Relaxed crystal structures

KPd2Ge2 (I4/mmm), relaxed in r2SCAN:
{"group": "I4/mmm", "cell": {"a": 4.42, "c": 10.519}, "sites": [["K", "2a", 0, 0, 0], ["Pd", "4d", 0, 0.5, 0.25], ["Ge", "4e", 0, 0, 0.3625]]}

CsPd2As2 (I4/mmm), relaxed in r2SCAN:
{"group": "I4/mmm", "cell": {"a": 4.338, "c": 13.845}, "sites": [["Cs", "2a", 0, 0, 0], ["Pd", "4d", 0, 0.5, 0.25], ["As", "4e", 0, 0, 0.336]]}

KPd2Sb2 (I4/mmm), relaxed in r2SCAN:
{"group": "I4/mmm", "cell": {"a": 4.661, "c": 11.323}, "sites": [["K", "2a", 0, 0, 0], ["Pd", "4d", 0, 0.5, 0.25], ["Sb", "4e", 0, 0, 0.3632]]}

MgPd2Ag (I4/mmm), relaxed in r2SCAN:
{"group": "I4/mmm", "cell": {"a": 4.224, "c": 7.113}, "sites": [["Mg", "2a", 0, 0, 0], ["Ag", "2b", 0, 0, 0.5], ["Pd", "4d", 0, 0.5, 0.25]]}

MgPd2Ag (I4/mmm), relaxed in r2SCAN:
{"group": "I4/mmm", "cell": {"a": 4.2, "c": 14.334}, "sites": [["Pd", "4c", 0, 0.5, 0], ["Pd", "4d", 0, 0.5, 0.25], ["Ag", "4e", 0, 0, 0.125], ["Mg", "4e", 0, 0, 0.375]]}
